Relaxed surfaces of TiV2Pd9 (P-3m1)

Miller indices refer to the conventional cell with roughly a = 5.5 Å, c = 6.7 Å. A slab's termination, or an adsorbate's site, needn't be the most stable one. Unless it was free, the lattice is the bulk crystal's, which may come from another functional.

A (0001) slab (18 Pd, 2 Ti and 4 V atoms), relaxed in r2SCAN:
24
Lattice="5.4945 0 0 -2.7473 4.7584 0 0 0 25.919" pbc="T T F"
Pd 0 1.571 7.349
Pd -1.387 3.973 7.349
Pd 1.387 3.973 7.349
V 2.747 1.586 7.492
Ti 0 0 9.437
Pd -1.363 2.385 9.624
Pd 1.363 2.385 9.624
Pd 0 4.746 9.624
Pd 1.37 0.791 11.838
Pd 4.125 0.791 11.838
Pd 2.747 3.177 11.838
V 0 3.172 11.868
Pd 0 1.582 14.081
V 2.747 1.586 14.051
Pd -1.377 3.967 14.081
Pd 1.377 3.967 14.081
Pd 2.747 0.012 16.295
Pd 1.384 2.373 16.295
Pd 4.11 2.373 16.295
Ti 0 0 16.482
V 0 3.172 18.427
Pd 1.361 0.786 18.57
Pd 4.134 0.786 18.57
Pd 2.747 3.187 18.57

A (10-11) slab (54 Pd, 6 Ti and 12 V atoms), relaxed in r2SCAN with the first 32 atoms held:
72
Lattice="5.4945 0 0 0 16.4939 0 0 0 25.7065" pbc="T T F"
Pd 1.372 7.789 10.584
Pd 4.123 7.789 10.584
Pd 1.376 16.036 10.584
Pd 4.119 16.036 10.584
Pd 2.747 1.839 11.236
Pd 0 10.086 11.236
V 0 1.868 11.255
V 2.747 10.115 11.255
Pd 1.374 4.129 11.88
Pd 4.121 4.129 11.88
Pd 1.374 12.376 11.88
Pd 4.121 12.376 11.88
Pd 0 6.418 12.524
V 2.747 6.389 12.506
V 0 14.636 12.506
Pd 2.747 14.665 12.524
Pd 1.376 0.468 13.177
Pd 4.119 0.468 13.177
Pd 1.372 8.715 13.177
Pd 4.123 8.715 13.177
Pd 0 2.756 13.823
Ti 2.747 2.756 13.823
Ti 0 11.003 13.823
Pd 2.747 11.003 13.823
Pd 1.376 5.044 14.47
Pd 4.119 5.044 14.47
Pd 1.372 13.291 14.47
Pd 4.123 13.291 14.47
Pd 2.747 7.34 15.123
V 0 7.37 15.141
Pd 0 15.587 15.123
V 2.747 15.617 15.141
Pd 0 4.621 7.434
Pd 2.747 12.867 7.434
V 2.747 4.657 7.584
V 0 12.904 7.584
Pd 1.355 6.914 7.965
Pd 4.14 6.914 7.965
Pd 1.392 15.161 7.965
Pd 4.102 15.161 7.965
Pd 0 0.943 8.66
V 2.747 0.901 8.729
V 0 9.148 8.729
Pd 2.747 9.19 8.66
Pd 1.383 3.158 9.251
Pd 4.112 3.158 9.251
Pd 1.365 11.405 9.251
Pd 4.13 11.405 9.251
Ti 0 5.588 9.794
Ti 2.747 13.835 9.794
Pd 2.747 5.519 9.984
Pd 0 13.766 9.984
Pd 1.382 1.409 15.744
Pd 4.113 1.409 15.744
Pd 1.366 9.656 15.744
Pd 4.129 9.656 15.744
Pd 2.747 3.707 16.41
Pd 0 11.954 16.41
V 0 3.638 16.467
V 2.747 11.885 16.467
Pd 1.355 6.008 17.059
Pd 4.14 6.008 17.059
Pd 1.393 14.255 17.059
Pd 4.102 14.255 17.059
Ti 0 0.074 17.5
Ti 2.747 8.321 17.5
Pd 0 8.218 17.681
Pd 2.747 16.465 17.681
Pd 1.329 2.229 18.292
Pd 4.166 2.229 18.292
Pd 1.419 10.476 18.292
Pd 4.076 10.476 18.292

A (10-10) slab (54 Pd, 6 Ti and 12 V atoms, net moment 0.3 μB), relaxed in r2SCAN with the first 28 atoms held:
72
Lattice="5.4945 0 0 0 13.4714 0 0 0 28.9775" pbc="T T F"
V 0 2.207 12.111
Pd 2.747 2.242 12.108
V 0 8.943 12.111
Pd 2.747 8.977 12.108
Pd 1.374 0 12.904
Pd 4.121 0 12.904
Pd 1.374 6.736 12.904
Pd 4.121 6.736 12.904
Pd 0 4.494 13.699
V 2.747 4.529 13.697
Pd 0 11.23 13.699
V 2.747 11.264 13.697
Pd 1.372 2.242 14.491
Pd 4.123 2.242 14.491
Pd 1.372 8.977 14.491
Pd 4.123 8.977 14.491
Ti 0 0 15.283
Pd 2.747 0 15.283
Ti 0 6.736 15.283
Pd 2.747 6.736 15.283
Pd 1.372 4.494 16.075
Pd 4.123 4.494 16.075
Pd 1.372 11.23 16.075
Pd 4.123 11.23 16.075
Pd 0 2.242 16.867
V 2.747 2.207 16.869
V 2.747 8.943 16.869
Pd 0 8.977 16.867
Pd 0 2.462 7.478
V 2.747 2.12 7.557
Pd 1.369 13.458 8.136
Pd 4.125 13.458 8.136
Pd 1.381 6.614 8.27
Pd 4.114 6.614 8.27
Pd 2.747 4.34 8.754
Pd 2.747 11.258 8.92
V 0 4.544 8.98
V 0 11.255 9.044
Pd 1.352 8.997 9.724
Pd 4.142 8.997 9.724
Pd 1.36 2.217 9.81
Pd 4.135 2.217 9.81
Ti 2.747 13.399 10.389
Ti 2.747 6.734 10.467
Pd 0 6.782 10.559
Pd 0 13.456 10.559
Pd 1.394 4.508 11.302
Pd 4.101 4.508 11.302
Pd 1.39 11.219 11.336
Pd 4.104 11.219 11.336
Pd 1.369 0.017 17.664
Pd 4.125 0.017 17.664
Pd 1.365 6.712 17.688
Pd 4.129 6.712 17.688
Pd 2.747 4.417 18.422
V 0 4.493 18.524
Pd 2.747 11.258 18.458
V 0 11.282 18.598
Pd 1.39 8.996 19.186
Pd 4.105 8.996 19.186
Pd 1.401 2.206 19.301
Pd 4.094 2.206 19.301
Ti 2.747 13.425 19.857
Ti 2.747 6.685 19.982
Pd 0 13.427 20.079
Pd 0 6.846 20.188
Pd 1.374 4.616 20.734
Pd 4.121 4.616 20.734
Pd 1.365 11.22 20.846
Pd 4.13 11.22 20.846
V 0 9.007 21.442
Pd 2.747 8.744 21.513
